Relaxed crystal structures

La2AlRuO6 (R-3), relaxed in r2SCAN:
{"group": "R-3", "cell": {"a": 5.565, "c": 13.123}, "sites": [["La", "6c", 0, 0, 0.2503], ["Al", "3a", 0, 0, 0], ["Ru", "3b", 0, 0, 0.5], ["O", "18f", -0.0168, 0.427, 0.2514]]}
